Relaxed structures: TiBi2

Films of TiBi2 with (101) faces were cut to different thicknesses. Each has the bulk's composition, and bare surfaces. The in-plane lattice was held at the bulk's, and all atoms relaxed.

TiBi2 (I4/mcm), relaxed in PBEsol:
{"group": "I4/mcm", "cell": {"a": 6.959, "c": 5.817}, "sites": [["Bi", "8h", 0.1576, 0.3424, 0.5], ["Ti", "4a", 0, 0, 0.25]]}

The (101) surface of TiBi2 (I4/mcm), 4.5 Å film, relaxed in r2SCAN:
6
Lattice="5.7737 -0.0053 0 -1.5006 5.5753 0 0 0 16.0561" pbc="T T F"
Bi 1.78 1.124 6.504
Bi 3.649 3.56 6.504
Ti 0.859 3.765 7.023
Ti 2.126 2.793 9.033
Bi -0.664 2.998 9.553
Bi 1.205 5.435 9.553

The (101) surface of TiBi2 (I4/mcm), 4.5 Å film, relaxed in PBEsol:
6
Lattice="5.7156 0.0002 0 -1.4802 5.5206 0 0 0 16.0561" pbc="T T F"
Bi 1.677 1.014 6.598
Bi 3.69 3.638 6.598
Ti 0.874 3.715 6.984
Ti 2.087 2.784 9.072
Bi -0.729 2.86 9.458
Bi 1.284 5.484 9.458

The (101) surface of TiBi2 (I4/mcm), 6.7 Å film, relaxed in r2SCAN:
9
Lattice="5.7737 -0.0053 0 -1.5006 5.5753 0 0 0 18.2876" pbc="T T F"
Bi 3.462 3.163 6.51
Bi 0.991 0.813 6.992
Ti 0.727 3.653 7.139
Bi 3.816 0.185 8.465
Ti 2.194 2.644 9.144
Bi -0.601 3.574 9.823
Ti 3.548 1.489 11.149
Bi 0.736 1.008 11.296
Bi 2.367 4.003 11.777

The (101) surface of TiBi2 (I4/mcm), 6.7 Å film, relaxed in PBEsol:
9
Lattice="5.7156 0.0002 0 -1.4802 5.5206 0 0 0 18.2876" pbc="T T F"
Bi 3.517 3.104 6.569
Bi 0.972 0.778 7.033
Ti 0.763 3.603 7.126
Bi 3.796 0.166 8.523
Ti 2.169 2.614 9.144
Bi -0.617 3.551 9.765
Ti 3.488 1.512 11.162
Bi 0.705 0.983 11.255
Bi 2.293 4.043 11.719

The (101) surface of TiBi2 (I4/mcm), 8.9 Å film, relaxed in r2SCAN:
12
Lattice="5.7737 -0.0053 0 -1.5006 5.5753 0 0 0 20.519" pbc="T T F"
Bi 3.486 3.234 6.505
Bi 0.982 0.9 7.085
Ti 0.774 3.732 7.093
Bi 3.865 0.207 8.499
Ti 2.189 2.766 9.203
Bi -0.705 3.517 9.579
Bi 0.909 0.751 10.94
Ti 3.789 1.496 11.316
Bi 2.113 4.055 12.02
Ti 5.204 0.53 13.426
Bi -0.778 3.367 13.434
Bi 2.492 1.028 14.014

The (101) surface of TiBi2 (I4/mcm), 8.9 Å film, relaxed in PBEsol:
12
Lattice="5.7156 0.0002 0 -1.4802 5.5206 0 0 0 20.519" pbc="T T F"
Bi 3.51 3.174 6.559
Bi 0.954 0.866 7.143
Ti 0.786 3.69 7.104
Bi 3.83 0.196 8.551
Ti 2.179 2.727 9.221
Bi -0.685 3.476 9.577
Bi 0.891 0.75 10.942
Ti 3.743 1.5 11.299
Bi 2.092 4.031 11.968
Ti 5.136 0.537 13.415
Bi -0.748 3.36 13.376
Bi 2.411 1.053 13.96

The (101) surface of TiBi2 (I4/mcm), 11.2 Å film, relaxed in r2SCAN:
15
Lattice="5.7737 -0.0053 0 -1.5006 5.5753 0 0 0 22.7505" pbc="T T F"
Bi 3.493 3.144 6.478
Bi 1.01 0.831 7.049
Ti 0.795 3.661 7.066
Bi 3.86 0.171 8.502
Ti 2.196 2.699 9.181
Bi -0.686 3.476 9.561
Bi 0.859 0.708 10.974
Ti 3.72 1.534 11.375
Bi 2.162 4.132 11.777
Bi -0.538 3.362 13.189
Ti 5.24 0.364 13.569
Bi 2.366 1.316 14.248
Bi 2.242 4.31 15.702
Ti -0.743 4.841 15.685
Bi -0.44 1.737 16.273

The (101) surface of TiBi2 (I4/mcm), 11.2 Å film, relaxed in PBEsol:
15
Lattice="5.7156 0.0002 0 -1.4802 5.5206 0 0 0 22.7505" pbc="T T F"
Bi 3.53 3.089 6.557
Bi 0.978 0.796 7.124
Ti 0.812 3.614 7.098
Bi 3.835 0.158 8.567
Ti 2.189 2.662 9.209
Bi -0.661 3.434 9.576
Bi 0.858 0.714 10.989
Ti 3.688 1.529 11.375
Bi 2.154 4.105 11.761
Bi -0.541 3.342 13.174
Ti 5.171 0.374 13.542
Bi 2.326 1.316 14.183
Bi 2.202 4.242 15.627
Ti -0.749 4.812 15.653
Bi 5.236 1.78 16.193
